Relaxed structures from a DFT study of Bi on In's site in InAl7N8 (Cm)

They can include metastable forms and reference structures, such as a clean host or a free molecule. Learned potentials proposed many of the starting structures, and made any amorphous part.

A periodic cell (Al28BiIn3N32), relaxed in DD-RSH-CAM:
64
Lattice="-5.0701 6.3149 5.4776 5.0701 6.3149 -5.4776 -5.1002 6.3149 -5.4806" pbc="T T T"
Al -0.047 11.028 -8.181
N -0.742 9.464 -7.427
Al -2.63 9.459 -7.285
Al -2.517 12.631 -7.277
N -0.597 12.631 -7.283
Al -2.63 15.803 -7.285
N -2.557 6.316 -5.457
In 0.009 9.49 -5.49
N 2.105 9.481 -5.462
In -5.094 12.631 -5.465
Al -0.184 6.316 -5.416
N 1.871 6.316 -5.435
Al -5.135 9.471 -5.421
N -3.171 9.454 -5.428
N -2.988 12.631 -5.449
Al -0.037 12.631 -5.431
Al -5.135 15.79 -5.421
N -3.171 15.807 -5.428
Al -2.459 7.907 -4.493
Al 2.466 7.891 -4.503
N -5.761 10.939 -4.463
Al -2.55 11.052 -4.511
N -0.673 11.161 -4.474
Al -2.55 14.21 -4.511
N -5.761 14.323 -4.463
N -0.593 7.847 -4.406
N -5.826 8.012 -4.436
N -5.826 17.25 -4.436
N -3.192 4.723 -2.711
Al 0.001 4.745 -2.675
N 1.902 4.752 -2.668
Al -5.118 7.919 -2.703
N -3.192 7.909 -2.711
Al 0.001 7.887 -2.675
N 1.902 7.88 -2.668
Al -5.096 11.022 -2.732
N -3.197 11.011 -2.712
Al -0.043 11.073 -2.734
Al -5.096 14.239 -2.732
N -3.197 14.25 -2.712
N -0.833 12.631 -2.02
N -0.719 6.316 -1.938
N -5.812 9.482 -1.949
N -5.605 12.631 -1.87
N -0.584 3.142 -1.788
Al -2.505 3.159 -1.812
Al -2.61 6.316 -1.819
Al -2.505 9.472 -1.812
N -0.584 9.49 -1.788
Al -7.51 12.631 -1.835
Al -2.698 12.631 -1.821
N -3.154 6.316 0.036
In -5.061 9.457 -0.012
N -2.965 9.466 0.016
Bi -10.067 12.631 -0.033
Al -2.537 4.736 0.966
N -5.743 7.786 1.003
Al -2.537 7.896 0.966
Al -7.529 11.04 0.984
Al -2.604 11.056 0.974
N -5.663 11.099 1.071
Al -5.113 7.874 2.744
N -3.184 4.769 2.78
N -3.184 7.863 2.78

A periodic cell (Al28BiIn3N32, charge -1, net moment 1 μB), relaxed in DD-RSH-CAM:
64
Lattice="-5.0701 6.3149 5.4776 5.0701 6.3149 -5.4776 -5.1002 6.3149 -5.4806" pbc="T T T"
Al -0.063 11.049 -8.174
N -0.741 9.471 -7.416
Al -2.627 9.464 -7.278
Al -2.519 12.637 -7.265
N -0.6 12.638 -7.253
Al -2.619 15.802 -7.291
In 0.004 9.5 -5.474
N 2.094 9.485 -5.477
In -5.093 12.648 -5.459
Al -0.269 6.321 -5.417
N 1.822 6.324 -5.434
Al -5.142 9.419 -5.409
N -3.161 9.462 -5.424
N -2.985 12.63 -5.437
Al -0.029 12.633 -5.412
N -3.14 15.79 -5.426
Al -5.122 15.87 -5.433
Al -2.476 7.903 -4.504
Al 2.467 7.883 -4.506
N -5.744 10.938 -4.485
Al -2.54 11.053 -4.5
Al -2.538 14.208 -4.506
N -5.749 14.362 -4.483
N -0.602 7.868 -4.389
N -5.874 8.027 -4.403
N -0.662 11.17 -4.446
N -5.866 17.278 -4.388
N -3.199 4.733 -2.722
Al -0.002 4.746 -2.658
Al -5.136 7.911 -2.725
N -3.202 7.907 -2.714
Al -0.008 7.893 -2.667
N 1.887 7.878 -2.653
Al -5.091 11.019 -2.749
N -3.196 11.015 -2.709
Al -0.031 11.086 -2.682
Al -5.094 14.26 -2.748
N -3.202 14.263 -2.717
N 1.892 4.758 -2.648
N -0.86 12.661 -2.034
N -0.724 6.318 -1.932
N -5.802 9.489 -1.944
Al -7.487 12.621 -1.869
N -5.59 12.639 -1.919
N -0.592 3.149 -1.785
Al -2.51 3.166 -1.817
Al -2.614 6.323 -1.824
Al -2.51 9.473 -1.813
N -0.603 9.481 -1.793
Al -2.714 12.644 -1.803
Bi -9.951 12.528 -0.119
N -3.142 6.323 0.036
In -5.057 9.459 -0.011
N -2.966 9.481 0.017
N -7.478 12.626 -0.006
Al -2.519 4.726 0.948
N -5.731 7.79 1.013
Al -2.524 7.916 0.96
Al -7.518 11.029 0.972
Al -2.619 11.087 0.981
N -5.656 11.083 1.094
N -3.158 4.761 2.748
Al -5.118 7.885 2.762
N -3.178 7.868 2.776

A periodic cell (Al28BiIn3N32, charge -2), relaxed in DD-RSH-CAM:
64
Lattice="-5.0701 6.3149 5.4776 5.0701 6.3149 -5.4776 -5.1002 6.3149 -5.4806" pbc="T T T"
Al -0.086 11.041 -8.24
N -0.718 9.456 -7.416
Al -2.603 9.484 -7.321
Al -2.523 12.638 -7.281
N -0.604 12.633 -7.256
Al -2.629 15.812 -7.293
Bi -4.802 6.53 -5.646
N 1.799 6.314 -5.451
In 0.015 9.506 -5.494
N 2.1 9.472 -5.479
In -5.086 12.6 -5.481
N -2.979 12.654 -5.451
Al -0.282 6.328 -5.442
N -3.104 9.517 -5.447
N -3.163 15.816 -5.443
Al -5.161 15.874 -5.411
Al 2.446 7.859 -4.512
Al -2.434 7.956 -4.54
N -5.741 10.883 -4.515
Al -2.524 11.08 -4.521
N -0.649 11.175 -4.47
Al -2.537 14.228 -4.508
N -5.731 14.31 -4.521
N -0.577 7.882 -4.385
N -5.891 7.997 -4.378
N -5.958 17.127 -4.355
N -3.204 7.911 -2.756
Al -5.093 11 -2.78
Al -5.09 14.255 -2.779
N -3.215 4.744 -2.737
Al -0.031 4.76 -2.689
N 1.859 4.777 -2.657
Al -5.144 7.899 -2.714
Al -0.006 7.903 -2.662
N 1.882 7.888 -2.656
N -3.205 11.01 -2.743
Al -0.051 11.077 -2.712
N -3.197 14.258 -2.724
N -5.815 9.485 -1.952
N -5.578 12.626 -1.967
N -0.867 12.594 -2.047
N -0.737 6.333 -1.947
Al -7.47 12.675 -1.917
Al -2.519 3.179 -1.837
N -0.628 3.189 -1.825
Al -2.624 6.323 -1.849
Al -2.519 9.48 -1.843
N -0.6 9.494 -1.799
Al -2.709 12.623 -1.81
N -7.417 12.681 -0.057
Al -0.002 3.032 0
N -3.139 6.317 0.014
In -5.093 9.459 0.001
N -3.012 9.462 -0.045
Al -5.095 6.332 0.063
Al -2.514 4.718 0.935
Al -2.505 7.931 0.91
Al -7.589 11.09 0.935
N -5.73 7.787 1.04
Al -2.615 11.056 0.958
N -5.699 11.101 1.069
N -3.13 7.904 2.696
N -3.173 4.782 2.756
Al -5.084 7.871 2.835

A periodic cell (Al28BiIn3N32, charge -3, net moment 1 μB), relaxed in DD-RSH-CAM:
64
Lattice="-5.0701 6.3149 5.4776 5.0701 6.3149 -5.4776 -5.1002 6.3149 -5.4806" pbc="T T T"
Al -0.073 11.066 -8.256
N -0.72 9.473 -7.428
Al -2.602 9.488 -7.322
Al -2.524 12.64 -7.278
N -0.605 12.637 -7.253
Al -2.62 15.803 -7.307
Bi -4.659 6.431 -5.573
N 1.763 6.318 -5.452
Al -5.105 9.316 -5.459
In -0.013 9.51 -5.49
N 2.068 9.476 -5.495
In -5.083 12.615 -5.473
Al -0.287 6.325 -5.441
N -3.098 9.523 -5.449
N -2.975 12.651 -5.445
N -3.137 15.796 -5.446
Al -5.143 15.919 -5.428
Al -2.474 7.926 -4.546
Al 2.427 7.869 -4.519
N -5.735 10.888 -4.535
Al -2.516 11.081 -4.508
N -0.642 11.18 -4.453
Al -2.525 14.221 -4.502
N -5.73 14.341 -4.539
N -0.595 7.885 -4.379
N -5.955 8.047 -4.373
N -5.981 17.145 -4.356
Al -5.14 7.887 -2.758
Al -5.1 10.997 -2.793
Al -5.099 14.269 -2.792
N -3.195 4.734 -2.722
Al -0.032 4.744 -2.671
N -3.19 7.922 -2.728
Al -0.022 7.908 -2.659
N -3.218 11.003 -2.742
Al -0.042 11.117 -2.665
N -3.214 14.273 -2.733
N 1.854 4.78 -2.649
N 1.862 7.879 -2.648
N -0.923 12.621 -2.07
N -5.808 9.479 -1.957
N -5.574 12.633 -2.008
N -0.735 6.327 -1.94
Al -7.482 12.657 -1.931
Al -2.516 3.167 -1.831
N -0.615 3.16 -1.806
Al -2.622 6.325 -1.844
Al -2.518 9.488 -1.835
N -0.604 9.501 -1.798
Al -2.727 12.633 -1.813
N -7.325 12.656 -0.087
N -3.135 6.321 0.016
In -5.099 9.455 -0.006
N -3.02 9.475 -0.039
Al -5.092 6.33 0.067
Al -2.51 4.704 0.919
Al -2.505 7.945 0.907
Al -7.582 11.084 0.933
N -5.719 7.786 1.041
Al -2.635 11.07 0.956
N -5.688 11.086 1.09
N -3.154 4.76 2.721
N -3.13 7.909 2.694
Al -5.089 7.838 2.853

A periodic cell (Al28BiIn3N32, charge -4), relaxed in DD-RSH-CAM:
64
Lattice="-5.0701 6.3149 5.4776 5.0701 6.3149 -5.4776 -5.1002 6.3149 -5.4806" pbc="T T T"
Al -0.049 11.086 -8.258
N -0.729 9.482 -7.425
Al -2.608 9.478 -7.299
Al -2.521 12.631 -7.256
Al -2.609 15.784 -7.299
N -0.603 12.631 -7.234
Bi -4.556 6.317 -5.47
In -0.037 9.493 -5.477
N 2.042 9.468 -5.485
Al -0.281 6.316 -5.419
N 1.742 6.316 -5.439
Al -5.117 9.303 -5.425
N -3.105 9.503 -5.428
In -5.076 12.63 -5.443
N -2.968 12.631 -5.419
Al -0.019 12.631 -5.39
N -3.106 15.76 -5.428
Al -5.118 15.958 -5.425
Al -2.51 7.877 -4.518
Al 2.418 7.872 -4.503
N -5.736 10.894 -4.536
Al -2.505 11.065 -4.472
Al -2.505 14.197 -4.472
N -5.735 14.367 -4.536
N -0.611 7.874 -4.352
N -0.631 11.163 -4.434
N -5.997 8.098 -4.344
N -5.997 17.162 -4.343
Al -5.119 7.86 -2.781
Al -5.111 10.983 -2.789
Al -5.111 14.278 -2.79
N -3.167 4.709 -2.67
N -3.167 7.923 -2.67
N -3.237 10.977 -2.724
N -3.237 14.285 -2.724
Al -0.033 4.727 -2.636
N 1.85 4.772 -2.624
Al -0.033 7.905 -2.636
N 1.85 7.86 -2.624
Al -0.035 11.146 -2.603
N -1 12.631 -2.149
N -5.568 12.631 -2.033
N -0.729 6.316 -1.91
N -5.8 9.464 -1.948
Al -7.493 12.631 -1.922
Al -2.514 3.145 -1.802
N -0.604 3.132 -1.776
Al -2.614 6.316 -1.814
Al -2.514 9.487 -1.802
N -0.604 9.5 -1.776
Al -2.751 12.631 -1.818
N -7.262 12.63 -0.103
N -3.131 6.316 0.042
In -5.106 9.454 0
N -3.028 9.479 -0.008
Al -2.511 4.685 0.928
Al -2.511 7.947 0.927
N -5.701 7.784 1.044
Al -7.58 11.069 0.96
Al -2.652 11.074 0.975
N -5.68 11.073 1.126
N -3.14 4.734 2.718
N -3.139 7.898 2.718
Al -5.105 7.801 2.875

A periodic cell (Al28BiIn3N32, charge -2, net moment 2 μB), relaxed in DD-RSH-CAM:
64
Lattice="-5.0701 6.3149 5.4776 5.0701 6.3149 -5.4776 -5.1002 6.3149 -5.4806" pbc="T T T"
Al -0.061 11.069 -8.244
N -0.736 9.482 -7.446
Al -2.62 9.476 -7.31
Al -2.524 12.639 -7.284
N -0.607 12.64 -7.27
Al -2.621 15.804 -7.311
Bi -4.75 6.324 -5.489
N 1.798 6.325 -5.456
In -0.009 9.51 -5.502
N 2.075 9.492 -5.498
In -5.09 12.639 -5.477
N -2.983 12.64 -5.452
Al -0.272 6.325 -5.443
N -3.145 9.48 -5.445
Al -0.033 12.64 -5.425
N -3.146 15.799 -5.446
Al -2.467 7.911 -4.52
Al 2.435 7.887 -4.529
N -5.749 10.927 -4.515
Al -2.534 11.065 -4.513
N -0.659 11.175 -4.463
Al -2.533 14.215 -4.513
N -5.749 14.351 -4.514
N -0.593 7.883 -4.397
N -5.922 8.063 -4.416
N -5.922 17.216 -4.416
Al -5.131 7.895 -2.767
Al -5.098 11.014 -2.777
Al -5.097 14.265 -2.776
N -3.188 4.729 -2.721
Al -0.012 4.746 -2.677
N 1.879 4.768 -2.664
N -3.188 7.922 -2.721
Al -0.011 7.904 -2.677
N 1.879 7.881 -2.663
N -3.21 11.006 -2.735
Al -0.042 11.114 -2.682
N -3.209 14.272 -2.735
N -0.892 12.64 -2.056
N -5.806 9.482 -1.969
N -5.585 12.639 -1.972
N -0.727 6.325 -1.949
Al -7.494 12.639 -1.9
Al -2.509 3.166 -1.831
N -0.597 3.153 -1.804
Al -2.616 6.325 -1.842
Al -2.51 9.484 -1.829
N -0.597 9.496 -1.804
Al -2.71 12.639 -1.822
N -7.37 12.639 -0.051
Al -0.038 3.087 0.037
N -3.146 6.325 0.016
In -5.08 9.455 -0.025
N -2.996 9.473 -0.018
Al -0.039 9.562 0.037
Al -2.526 4.723 0.929
Al -2.525 7.926 0.929
Al -2.634 11.078 0.948
N -5.729 7.789 1.014
Al -7.537 11.052 0.958
N -5.663 11.082 1.08
N -3.162 4.764 2.732
N -3.162 7.886 2.733
Al -5.112 7.851 2.796
